Relaxed structures from a DFT study of Pt at the Σ5 (310)[001] symmetric tilt grain boundary in bcc Mo

They can include metastable forms and reference structures, such as a clean host or a free molecule. Learned potentials proposed many of the starting structures, and made any amorphous part.

A periodic cell (Mo129Pt), relaxed in r2SCAN with the first 15 atoms held:
130
Lattice="7.8769 4.9818 0 -7.8769 4.9818 0 0 0 26.3914" pbc="T T T"
Mo -4.726 4.444 0
Mo -1.575 4.444 0
Mo 1.575 4.444 0
Mo 4.726 4.444 0
Mo 0 9.426 0
Mo -1.998 1.502 1.194
Mo 1.153 1.502 1.194
Mo -3.573 6.484 1.194
Mo -0.422 6.484 1.194
Mo 2.728 6.484 1.194
Mo -1.153 1.502 25.198
Mo 1.998 1.502 25.198
Mo -2.728 6.484 25.198
Mo 0.422 6.484 25.198
Mo 3.573 6.484 25.198
Mo -3.466 3.497 2.113
Mo -0.316 3.497 2.112
Mo 2.835 3.497 2.114
Mo -1.892 8.478 2.111
Mo 1.258 8.478 2.113
Mo -0.334 0.485 3.111
Mo -5.059 5.466 3.109
Mo -1.909 5.468 3.113
Mo 1.242 5.465 3.108
Mo 4.393 5.466 3.11
Mo -1.898 2.493 4.115
Mo 1.253 2.493 4.116
Mo -3.475 7.473 4.116
Mo -0.322 7.472 4.115
Mo 2.829 7.476 4.116
Mo -6.621 4.476 5.1
Mo -3.471 4.476 5.102
Mo -0.323 4.474 5.098
Mo 2.83 4.474 5.1
Mo 5.981 4.474 5.098
Mo -0.322 1.483 6.095
Mo -5.045 6.463 6.093
Mo -1.896 6.466 6.107
Mo 1.254 6.463 6.09
Mo 4.405 6.464 6.093
Mo -5.045 3.48 7.099
Mo -1.896 3.479 7.101
Mo 1.257 3.478 7.099
Mo 4.409 3.479 7.1
Mo -0.322 8.458 7.094
Mo -6.605 5.475 8.089
Mo -3.466 5.475 8.104
Mo -0.318 5.464 8.087
Mo 2.826 5.473 8.082
Mo 5.986 5.468 8.094
Mo -3.464 2.473 9.08
Mo -0.316 2.47 9.085
Mo 2.842 2.468 9.081
Mo 1.262 7.448 9.074
Mo -1.888 7.461 9.104
Mo -0.284 9.479 10.034
Mo -5.059 4.464 10.09
Mo -1.908 4.461 10.091
Mo 1.268 4.455 10.08
Mo 4.38 4.495 10.056
Mo -0.266 6.4 11.042
Mo -1.871 1.42 11.097
Mo 1.286 1.471 11.097
Mo -3.424 6.449 11.11
Mo 2.848 6.448 11.071
Mo -3.564 3.442 12.005
Mo -0.405 3.471 12.004
Mo 2.798 3.473 11.987
Mo 1.118 8.443 12.005
Pt -1.861 8.47 11.953
Mo -0.002 0.568 13.22
Mo -4.724 5.514 13.182
Mo 1.578 5.523 13.188
Mo -1.577 5.579 13.161
Mo 4.71 5.62 13.26
Mo -2.739 3.511 14.39
Mo 0.399 3.5 14.388
Mo 3.541 3.486 14.398
Mo -1.219 8.462 14.434
Mo 1.992 8.467 14.382
Mo -1.279 1.503 15.309
Mo 1.878 1.492 15.301
Mo -2.855 6.472 15.326
Mo 0.294 6.494 15.29
Mo 3.451 6.476 15.314
Mo -4.409 4.506 16.306
Mo -1.249 4.509 16.311
Mo 1.898 4.503 16.309
Mo 5.059 4.496 16.312
Mo 0.318 9.478 16.296
Mo -2.832 2.492 17.314
Mo 0.319 2.489 17.311
Mo 3.466 2.491 17.319
Mo -1.258 7.473 17.329
Mo 1.888 7.477 17.318
Mo -5.979 5.493 18.299
Mo -2.828 5.488 18.304
Mo 0.321 5.491 18.296
Mo 3.471 5.489 18.299
Mo 6.622 5.49 18.298
Mo -4.404 3.498 19.291
Mo -1.254 3.498 19.291
Mo 1.895 3.498 19.293
Mo 5.047 3.496 19.294
Mo 0.324 8.482 19.289
Mo 0.322 1.498 20.299
Mo -4.406 6.479 20.298
Mo -1.254 6.478 20.303
Mo 1.898 6.478 20.3
Mo 5.048 6.48 20.299
Mo -5.977 4.486 21.293
Mo -2.826 4.486 21.293
Mo 0.325 4.487 21.291
Mo 3.475 4.487 21.293
Mo 6.626 4.488 21.292
Mo -1.25 2.501 22.276
Mo 1.9 2.501 22.277
Mo -2.825 7.484 22.277
Mo 0.325 7.484 22.276
Mo 3.476 7.483 22.276
Mo 0.333 0.491 23.281
Mo -4.393 5.473 23.281
Mo -1.242 5.473 23.282
Mo 1.909 5.473 23.281
Mo 5.059 5.474 23.282
Mo -2.836 3.5 24.282
Mo 0.315 3.5 24.281
Mo 3.466 3.5 24.281
Mo -1.26 8.483 24.281
Mo 1.89 8.482 24.281

A periodic cell (Mo129Pt), relaxed in r2SCAN with the first 15 atoms held:
130
Lattice="7.8769 4.9818 0 -7.8769 4.9818 0 0 0 26.3914" pbc="T T T"
Mo -4.726 4.444 0
Mo -1.575 4.444 0
Mo 1.575 4.444 0
Mo 4.726 4.444 0
Mo 0 9.426 0
Mo -1.998 1.502 1.194
Mo 1.153 1.502 1.194
Mo -3.573 6.484 1.194
Mo -0.422 6.484 1.194
Mo 2.728 6.484 1.194
Mo -1.153 1.502 25.198
Mo 1.998 1.502 25.198
Mo -2.728 6.484 25.198
Mo 0.422 6.484 25.198
Mo 3.573 6.484 25.198
Mo -3.469 3.495 2.112
Mo -0.319 3.494 2.113
Mo 2.832 3.495 2.115
Mo -1.895 8.477 2.112
Mo 1.256 8.477 2.113
Mo -0.337 0.482 3.112
Mo -5.063 5.464 3.111
Mo -1.913 5.463 3.11
Mo 1.239 5.463 3.11
Mo 4.39 5.463 3.11
Mo -1.905 2.489 4.117
Mo 1.246 2.489 4.117
Mo -3.48 7.471 4.117
Mo -0.329 7.471 4.117
Mo 2.822 7.47 4.117
Mo -6.629 4.473 5.101
Mo -3.478 4.471 5.101
Mo -0.327 4.47 5.099
Mo 2.823 4.472 5.103
Mo 5.973 4.472 5.099
Mo -0.331 1.479 6.099
Mo -5.057 6.462 6.096
Mo -1.905 6.459 6.09
Mo 1.248 6.459 6.091
Mo 4.398 6.459 6.094
Mo -5.056 3.477 7.101
Mo -1.905 3.475 7.108
Mo 1.245 3.476 7.102
Mo 4.398 3.476 7.106
Mo -0.328 8.457 7.101
Mo -6.629 5.468 8.099
Mo -3.477 5.463 8.093
Mo -0.327 5.46 8.085
Mo 2.822 5.462 8.099
Mo 5.974 5.462 8.099
Mo -3.474 2.46 9.076
Mo -0.322 2.467 9.092
Mo 2.826 2.466 9.084
Mo -1.894 7.443 9.077
Mo 1.261 7.452 9.06
Mo -5.066 4.475 10.087
Mo -1.923 4.461 10.089
Mo 1.233 4.471 10.089
Mo 4.395 4.465 10.097
Mo -0.336 9.451 10.086
Mo -0.305 6.434 11.018
Mo -1.879 1.455 11.095
Mo 1.266 1.463 11.09
Mo -3.469 6.423 11.073
Mo 2.842 6.436 11.083
Mo -3.599 3.42 12.016
Mo -0.474 3.456 12.029
Mo 2.732 3.467 12.01
Mo -1.982 8.412 12.008
Mo 1.149 8.431 11.996
Mo 0.014 0.517 13.187
Mo -4.693 5.495 13.215
Mo 1.538 5.503 13.163
Mo 4.724 5.494 13.198
Pt -1.426 5.771 13.286
Mo -2.693 3.533 14.351
Mo 0.426 3.473 14.385
Mo 3.563 3.477 14.406
Mo -1.175 8.468 14.412
Mo 1.986 8.473 14.396
Mo -1.27 1.509 15.28
Mo 1.882 1.49 15.301
Mo 0.34 6.478 15.339
Mo 3.468 6.48 15.287
Mo -2.861 6.485 15.366
Mo -4.39 4.511 16.305
Mo -1.236 4.508 16.305
Mo 1.912 4.514 16.309
Mo 5.055 4.515 16.31
Mo 0.326 9.49 16.303
Mo -2.827 2.508 17.29
Mo 0.321 2.498 17.311
Mo 3.461 2.506 17.331
Mo -1.26 7.48 17.319
Mo 1.904 7.487 17.318
Mo -5.974 5.496 18.295
Mo -2.825 5.493 18.308
Mo 0.325 5.495 18.302
Mo 3.478 5.503 18.295
Mo 6.627 5.497 18.291
Mo -4.4 3.504 19.29
Mo -1.251 3.503 19.283
Mo 1.901 3.505 19.291
Mo 5.051 3.504 19.293
Mo 0.325 8.486 19.289
Mo 0.325 1.502 20.297
Mo -4.402 6.483 20.301
Mo -1.25 6.484 20.301
Mo 1.903 6.485 20.3
Mo 5.053 6.485 20.291
Mo -5.974 4.492 21.29
Mo -2.824 4.488 21.293
Mo 0.327 4.49 21.293
Mo 3.478 4.493 21.291
Mo 6.629 4.492 21.292
Mo -1.248 2.505 22.274
Mo 1.903 2.504 22.275
Mo -2.823 7.486 22.277
Mo 0.328 7.488 22.276
Mo 3.48 7.486 22.275
Mo 0.335 0.494 23.281
Mo -4.391 5.475 23.28
Mo -1.24 5.474 23.282
Mo 1.911 5.474 23.281
Mo 5.061 5.476 23.279
Mo -2.834 3.501 24.28
Mo 0.317 3.502 24.281
Mo 3.467 3.501 24.28
Mo -1.258 8.483 24.28
Mo 1.893 8.483 24.278

A periodic cell (Mo129Pt), relaxed in r2SCAN with the first 15 atoms held:
130
Lattice="7.8769 4.9818 0 -7.8769 4.9818 0 0 0 26.3914" pbc="T T T"
Mo -4.726 4.444 0
Mo -1.575 4.444 0
Mo 1.575 4.444 0
Mo 4.726 4.444 0
Mo 0 9.426 0
Mo -1.998 1.502 1.194
Mo 1.153 1.502 1.194
Mo -3.573 6.484 1.194
Mo -0.422 6.484 1.194
Mo 2.728 6.484 1.194
Mo -1.153 1.502 25.198
Mo 1.998 1.502 25.198
Mo -2.728 6.484 25.198
Mo 0.422 6.484 25.198
Mo 3.573 6.484 25.198
Mo -3.473 3.493 2.115
Mo -0.322 3.492 2.112
Mo 2.83 3.492 2.112
Mo -1.897 8.475 2.112
Mo 1.254 8.475 2.111
Mo -0.339 0.479 3.108
Mo -5.067 5.46 3.111
Mo -1.914 5.459 3.109
Mo 1.237 5.46 3.109
Mo 4.387 5.459 3.109
Mo -1.907 2.483 4.114
Mo 1.246 2.485 4.116
Mo -3.482 7.465 4.116
Mo -0.33 7.465 4.117
Mo 2.821 7.464 4.114
Mo -6.631 4.466 5.097
Mo -3.481 4.469 5.112
Mo -0.33 4.465 5.098
Mo 2.822 4.464 5.102
Mo 5.97 4.466 5.101
Mo -0.332 1.471 6.092
Mo -5.057 6.453 6.096
Mo -1.912 6.452 6.09
Mo 1.24 6.453 6.09
Mo 4.392 6.453 6.093
Mo -5.058 3.466 7.096
Mo -1.909 3.467 7.092
Mo 1.237 3.474 7.093
Mo 4.394 3.468 7.102
Mo -0.324 8.454 7.091
Mo -6.636 5.453 8.089
Mo -3.481 5.463 8.122
Mo -0.327 5.451 8.092
Mo 2.822 5.458 8.102
Mo 5.966 5.466 8.097
Mo -1.873 7.475 9.034
Mo -3.477 2.441 9.085
Mo -0.313 2.44 9.075
Mo 2.805 2.469 9.072
Mo 1.236 7.422 9.073
Mo -1.882 4.411 10.046
Mo -5.115 4.406 10.055
Mo 4.373 4.436 10.098
Mo 1.24 4.468 10.094
Mo -0.357 9.447 10.091
Pt -3.429 6.354 11.036
Mo 1.318 1.442 11.071
Mo -1.874 1.459 11.092
Mo -0.377 6.444 11.07
Mo 2.83 6.454 11.106
Mo -3.566 3.548 11.968
Mo -0.415 3.476 11.989
Mo 2.687 3.466 12.047
Mo 1.132 8.443 12.001
Mo -2.047 8.465 12.052
Mo 0.008 0.569 13.18
Mo -1.547 5.522 13.239
Mo 1.56 5.539 13.209
Mo 4.726 5.536 13.179
Mo -4.709 5.61 13.301
Mo -2.754 3.488 14.384
Mo 0.404 3.496 14.402
Mo 3.551 3.529 14.413
Mo -1.163 8.49 14.378
Mo 1.991 8.513 14.373
Mo -1.26 1.508 15.311
Mo 1.885 1.509 15.322
Mo -2.845 6.495 15.305
Mo 0.306 6.486 15.313
Mo 3.459 6.495 15.314
Mo -4.394 4.516 16.31
Mo -1.251 4.513 16.311
Mo 1.899 4.521 16.318
Mo 5.061 4.522 16.313
Mo 0.332 9.499 16.308
Mo -2.829 2.506 17.315
Mo 0.318 2.509 17.324
Mo 3.476 2.508 17.317
Mo -1.25 7.486 17.312
Mo 1.899 7.49 17.31
Mo -5.977 5.502 18.3
Mo -2.825 5.5 18.3
Mo 0.324 5.502 18.303
Mo 3.475 5.502 18.302
Mo 6.625 5.5 18.301
Mo -4.402 3.508 19.292
Mo -1.251 3.506 19.291
Mo 1.9 3.508 19.296
Mo 5.053 3.509 19.293
Mo 0.324 8.49 19.291
Mo 0.324 1.505 20.302
Mo -4.402 6.488 20.301
Mo -1.251 6.487 20.3
Mo 1.9 6.488 20.299
Mo 5.051 6.488 20.3
Mo -5.974 4.494 21.294
Mo -2.824 4.494 21.294
Mo 0.327 4.494 21.294
Mo 3.479 4.495 21.293
Mo 6.629 4.493 21.292
Mo -1.248 2.508 22.277
Mo 1.903 2.506 22.278
Mo -2.824 7.489 22.277
Mo 0.327 7.489 22.276
Mo 3.478 7.49 22.277
Mo 0.335 0.495 23.282
Mo -4.391 5.477 23.282
Mo -1.242 5.477 23.282
Mo 1.909 5.477 23.281
Mo 5.06 5.477 23.282
Mo -2.836 3.502 24.283
Mo 0.315 3.502 24.282
Mo 3.466 3.502 24.28
Mo -1.26 8.485 24.28
Mo 1.891 8.484 24.282

A periodic cell (Mo129Pt), relaxed in r2SCAN with the first 15 atoms held:
130
Lattice="7.8769 4.9818 0 -7.8769 4.9818 0 0 0 26.3914" pbc="T T T"
Mo -4.726 4.444 0
Mo -1.575 4.444 0
Mo 1.575 4.444 0
Mo 4.726 4.444 0
Mo 0 9.426 0
Mo -1.998 1.502 1.194
Mo 1.153 1.502 1.194
Mo -3.573 6.484 1.194
Mo -0.422 6.484 1.194
Mo 2.728 6.484 1.194
Mo -1.153 1.502 25.198
Mo 1.998 1.502 25.198
Mo -2.728 6.484 25.198
Mo 0.422 6.484 25.198
Mo 3.573 6.484 25.198
Mo -3.472 3.498 2.111
Mo -0.321 3.495 2.11
Mo 2.83 3.497 2.112
Mo -1.896 8.476 2.112
Mo 1.255 8.477 2.114
Mo -0.339 0.482 3.111
Mo -5.066 5.464 3.11
Mo -1.914 5.465 3.108
Mo 1.233 5.463 3.11
Mo 4.386 5.465 3.108
Mo -1.907 2.491 4.117
Mo 1.24 2.488 4.118
Mo -3.483 7.472 4.115
Mo -0.334 7.476 4.133
Mo 2.815 7.472 4.115
Mo -6.638 4.472 5.102
Mo -3.486 4.473 5.099
Mo -0.333 4.472 5.099
Mo 2.818 4.474 5.1
Mo 5.972 4.471 5.094
Mo -0.338 1.48 6.095
Mo -5.053 6.469 6.084
Mo -1.909 6.462 6.09
Mo 1.236 6.464 6.098
Mo 4.377 6.47 6.08
Mo -5.06 3.476 7.102
Mo -1.906 3.486 7.103
Mo 1.239 3.479 7.104
Mo 4.389 3.479 7.1
Mo -0.339 8.468 7.144
Mo 5.926 5.504 8.035
Mo -0.335 5.445 8.096
Mo -6.609 5.489 8.07
Mo -3.494 5.452 8.088
Mo 2.823 5.455 8.091
Mo -1.95 7.396 9.047
Mo -0.328 2.414 9.108
Mo -3.472 2.47 9.082
Mo 2.815 2.466 9.081
Mo 1.278 7.418 9.071
Pt -0.401 9.435 10.017
Mo -5.116 4.478 10.085
Mo -1.923 4.474 10.09
Mo 1.252 4.472 10.088
Mo 4.444 4.483 10.078
Mo -0.316 6.482 11.038
Mo -1.897 1.506 11.136
Mo 1.291 1.48 11.135
Mo -3.461 6.454 11.072
Mo 2.842 6.458 11.076
Mo -3.589 3.487 12.007
Mo -0.407 3.496 12
Mo 2.767 3.502 11.995
Mo -2.01 8.424 12.045
Mo 1.169 8.411 12.042
Mo 0.028 0.534 13.215
Mo -1.559 5.549 13.187
Mo 1.589 5.525 13.193
Mo 4.743 5.497 13.194
Mo -4.717 5.56 13.195
Mo -2.723 3.491 14.379
Mo 0.424 3.483 14.391
Mo 3.562 3.473 14.408
Mo -1.158 8.462 14.403
Mo 2.008 8.468 14.377
Mo -1.248 1.483 15.299
Mo 1.898 1.484 15.317
Mo -2.827 6.473 15.309
Mo 0.328 6.472 15.309
Mo 3.48 6.468 15.308
Mo -4.38 4.502 16.311
Mo -1.232 4.501 16.299
Mo 1.914 4.501 16.311
Mo 5.065 4.503 16.313
Mo 0.345 9.484 16.319
Mo -2.815 2.492 17.311
Mo 0.333 2.492 17.313
Mo 3.484 2.491 17.319
Mo -1.24 7.471 17.313
Mo 1.912 7.473 17.309
Mo -5.969 5.487 18.301
Mo -2.817 5.486 18.297
Mo 0.334 5.486 18.297
Mo 3.485 5.488 18.298
Mo 6.635 5.488 18.297
Mo -4.392 3.494 19.291
Mo -1.242 3.496 19.288
Mo 1.909 3.496 19.292
Mo 5.059 3.495 19.291
Mo 0.334 8.476 19.292
Mo 0.333 1.495 20.299
Mo -4.392 6.476 20.3
Mo -1.242 6.477 20.299
Mo 1.908 6.478 20.298
Mo 5.059 6.477 20.299
Mo -5.967 4.485 21.292
Mo -2.817 4.485 21.291
Mo 0.334 4.485 21.291
Mo 3.485 4.486 21.292
Mo 6.635 4.486 21.291
Mo -1.244 2.5 22.275
Mo 1.907 2.5 22.276
Mo -2.819 7.482 22.276
Mo 0.332 7.482 22.276
Mo 3.482 7.482 22.275
Mo 0.338 0.49 23.281
Mo -4.388 5.472 23.282
Mo -1.238 5.472 23.281
Mo 1.913 5.472 23.282
Mo 5.064 5.472 23.281
Mo -2.832 3.499 24.279
Mo 0.318 3.499 24.279
Mo 3.469 3.5 24.281
Mo -1.257 8.482 24.28
Mo 1.894 8.481 24.281

A periodic cell (Mo130Pt), relaxed in r2SCAN with the first 15 atoms held:
131
Lattice="7.8769 4.9818 0 -7.8769 4.9818 0 0 0 26.3914" pbc="T T T"
Mo -4.726 4.444 0
Mo -1.575 4.444 0
Mo 1.575 4.444 0
Mo 4.726 4.444 0
Mo 0 9.426 0
Mo -1.998 1.502 1.194
Mo 1.153 1.502 1.194
Mo -3.573 6.484 1.194
Mo -0.422 6.484 1.194
Mo 2.728 6.484 1.194
Mo -1.153 1.502 25.198
Mo 1.998 1.502 25.198
Mo -2.728 6.484 25.198
Mo 0.422 6.484 25.198
Mo 3.573 6.484 25.198
Mo -3.493 3.492 2.097
Mo -0.342 3.492 2.099
Mo 2.81 3.492 2.096
Mo -1.916 8.474 2.098
Mo 1.234 8.475 2.096
Mo -0.376 0.479 3.09
Mo -5.101 5.462 3.087
Mo -1.95 5.462 3.088
Mo 1.201 5.463 3.093
Mo 4.351 5.462 3.094
Mo -1.961 2.488 4.095
Mo 1.189 2.489 4.091
Mo -3.535 7.47 4.093
Mo -0.386 7.471 4.097
Mo 2.766 7.47 4.095
Mo -6.703 4.47 5.067
Mo -3.55 4.468 5.064
Mo -0.399 4.471 5.068
Mo 2.752 4.475 5.068
Mo 5.902 4.475 5.072
Mo -1.988 6.46 6.048
Mo -0.418 1.478 6.057
Mo -5.142 6.46 6.054
Mo 1.161 6.463 6.064
Mo 4.309 6.461 6.067
Mo -5.163 3.471 7.062
Mo -2.015 3.477 7.065
Mo 1.142 3.484 7.055
Mo 4.296 3.479 7.06
Mo -0.434 8.455 7.071
Mo -6.754 5.456 8.035
Mo -3.601 5.451 8.019
Mo -0.438 5.456 8.035
Mo 2.716 5.465 8.06
Mo 5.858 5.467 8.055
Mo -0.49 2.493 9.008
Mo 2.685 2.477 9
Mo -2.025 7.465 9.003
Mo 1.121 7.454 9.044
Mo -3.618 2.474 9.054
Mo -5.248 4.426 10.02
Mo -2.068 4.457 10.05
Mo 1.14 4.482 10.041
Mo 4.275 4.467 10.052
Mo -0.47 9.443 10.068
Mo 0.996 1.569 10.871
Mo -3.675 6.416 10.853
Mo -2.037 1.474 11.041
Mo -0.455 6.377 10.962
Mo 2.741 6.432 11.043
Mo 2.687 3.406 12.015
Mo -0.52 3.517 11.986
Mo -2.1 8.393 12.005
Mo -3.743 3.509 12.072
Mo 0.926 8.178 12.129
Pt -5.551 5.452 12.666
Mo -0.255 0.551 13.13
Mo 4.701 5.559 13.17
Mo 1.757 5.531 13.264
Mo -0.901 5.741 13.412
Mo -3.291 6.279 13.354
Mo 0.597 3.404 14.371
Mo -2.545 3.531 14.359
Mo -1.135 8.487 14.421
Mo 3.664 3.542 14.453
Mo 2.149 8.486 14.45
Mo -1.143 1.497 15.33
Mo 2.096 1.458 15.287
Mo 0.53 6.534 15.445
Mo 3.622 6.513 15.363
Mo -2.587 6.493 15.636
Mo -4.219 4.5 16.338
Mo 0.483 9.516 16.324
Mo -1.051 4.467 16.364
Mo 2.04 4.509 16.355
Mo 5.181 4.527 16.389
Mo 0.467 2.494 17.34
Mo -2.683 2.514 17.351
Mo 3.584 2.517 17.392
Mo -1.081 7.514 17.413
Mo 2.05 7.493 17.373
Mo -5.854 5.502 18.325
Mo 3.599 5.505 18.345
Mo 6.753 5.506 18.332
Mo -2.702 5.48 18.395
Mo 0.457 5.49 18.357
Mo -4.288 3.507 19.326
Mo -1.138 3.499 19.332
Mo 2.005 3.501 19.33
Mo 5.158 3.509 19.349
Mo 0.446 8.498 19.335
Mo 0.417 1.505 20.326
Mo -4.314 6.484 20.341
Mo -1.158 6.485 20.343
Mo 1.992 6.483 20.339
Mo 5.143 6.488 20.33
Mo -5.901 4.493 21.318
Mo -2.749 4.486 21.335
Mo 0.404 4.488 21.323
Mo 3.552 4.493 21.323
Mo 6.704 4.495 21.321
Mo -1.187 2.504 22.299
Mo 1.963 2.504 22.299
Mo -2.764 7.486 22.304
Mo 0.388 7.488 22.301
Mo 3.54 7.488 22.298
Mo 0.375 0.492 23.297
Mo -4.352 5.474 23.302
Mo -1.2 5.473 23.303
Mo 1.95 5.472 23.302
Mo 5.101 5.475 23.297
Mo -2.811 3.496 24.301
Mo 0.34 3.497 24.297
Mo 3.492 3.499 24.295
Mo -1.234 8.481 24.295
Mo 1.916 8.48 24.294

A periodic cell (Mo130Pt), relaxed in r2SCAN with the first 15 atoms held:
131
Lattice="7.8769 4.9818 0 -7.8769 4.9818 0 0 0 26.3914" pbc="T T T"
Mo -4.726 4.444 0
Mo -1.575 4.444 0
Mo 1.575 4.444 0
Mo 4.726 4.444 0
Mo 0 9.426 0
Mo -1.998 1.502 1.194
Mo 1.153 1.502 1.194
Mo -3.573 6.484 1.194
Mo -0.422 6.484 1.194
Mo 2.728 6.484 1.194
Mo -1.153 1.502 25.198
Mo 1.998 1.502 25.198
Mo -2.728 6.484 25.198
Mo 0.422 6.484 25.198
Mo 3.573 6.484 25.198
Mo -3.455 3.496 2.097
Mo -0.305 3.498 2.094
Mo 2.845 3.497 2.095
Mo -1.88 8.478 2.094
Mo 1.272 8.478 2.092
Mo -0.321 0.488 3.088
Mo -5.048 5.468 3.088
Mo -1.896 5.466 3.092
Mo 1.253 5.468 3.092
Mo 4.404 5.467 3.089
Mo -1.88 2.497 4.09
Mo 1.271 2.499 4.09
Mo -3.455 7.478 4.087
Mo -0.304 7.48 4.09
Mo 2.846 7.481 4.092
Mo -6.599 4.479 5.06
Mo -3.446 4.483 5.072
Mo -0.298 4.485 5.071
Mo 2.852 4.484 5.068
Mo 6.005 4.484 5.067
Mo -5.015 6.471 6.049
Mo -0.289 1.496 6.055
Mo -1.864 6.475 6.055
Mo 1.28 6.475 6.061
Mo 4.431 6.478 6.05
Mo 4.444 3.492 7.039
Mo -5.017 3.494 7.062
Mo -1.865 3.497 7.058
Mo 1.286 3.495 7.06
Mo -0.284 8.469 7.059
Mo -6.578 5.473 8.014
Mo 2.861 5.494 8.043
Mo 6.033 5.493 8.033
Mo -3.427 5.487 8.051
Mo -0.278 5.479 8.064
Mo -3.432 2.499 9.023
Mo -0.274 2.495 9.038
Mo 2.883 2.487 8.996
Mo -1.835 7.461 9.025
Mo 1.299 7.47 9.043
Mo 4.524 4.543 9.928
Mo -5.004 4.489 10.04
Mo -1.869 4.496 10.035
Mo 1.296 4.497 10.042
Mo -0.264 9.466 10.025
Mo 1.309 1.444 10.886
Mo -1.833 1.494 11.037
Mo -3.389 6.442 11.039
Mo -0.263 6.456 11.066
Mo 2.855 6.482 11.053
Mo 3.15 3.654 11.724
Mo -3.519 3.444 11.975
Mo -0.494 3.529 11.99
Mo 1.201 8.448 11.984
Mo -1.886 8.455 11.952
Mo -0.074 0.431 13.191
Pt 1.582 2.488 13.194
Mo -4.646 5.408 13.2
Mo 1.575 5.415 13.195
Mo -1.613 5.581 13.2
Mo 4.771 5.586 13.192
Mo -2.838 3.471 14.442
Mo 3.649 3.531 14.404
Mo -1.203 8.427 14.416
Mo 1.951 8.445 14.411
Mo 0.01 3.648 14.667
Mo 0.296 6.482 15.339
Mo 3.416 6.457 15.327
Mo -1.334 1.462 15.354
Mo -2.89 6.477 15.356
Mo 1.843 1.444 15.503
Mo -4.461 4.487 16.367
Mo 1.855 4.499 16.35
Mo 5.019 4.499 16.358
Mo 0.279 9.474 16.353
Mo -1.372 4.545 16.461
Mo 1.853 7.472 17.35
Mo -2.888 2.48 17.369
Mo 0.272 2.487 17.395
Mo 3.428 2.498 17.355
Mo -1.294 7.482 17.367
Mo 0.291 5.495 18.35
Mo 3.432 5.481 18.33
Mo 6.58 5.489 18.343
Mo -6.022 5.475 18.379
Mo -2.88 5.494 18.36
Mo -4.443 3.489 19.334
Mo 1.864 3.495 19.332
Mo 5.015 3.499 19.334
Mo 0.291 8.477 19.33
Mo -1.293 3.493 19.353
Mo 0.289 1.491 20.343
Mo -4.437 6.479 20.337
Mo -1.282 6.479 20.341
Mo 1.868 6.476 20.331
Mo 5.013 6.476 20.337
Mo -6.001 4.479 21.332
Mo -2.851 4.484 21.325
Mo 0.302 4.484 21.324
Mo 3.451 4.485 21.322
Mo 6.6 4.483 21.321
Mo -1.27 2.496 22.306
Mo 1.881 2.5 22.303
Mo -2.845 7.479 22.302
Mo 0.307 7.481 22.301
Mo 3.455 7.48 22.303
Mo 0.322 0.486 23.304
Mo -4.405 5.47 23.304
Mo -1.254 5.468 23.302
Mo 1.897 5.47 23.3
Mo 5.047 5.467 23.3
Mo -2.846 3.496 24.299
Mo 0.305 3.497 24.3
Mo 3.455 3.498 24.3
Mo -1.271 8.479 24.297
Mo 1.88 8.478 24.303
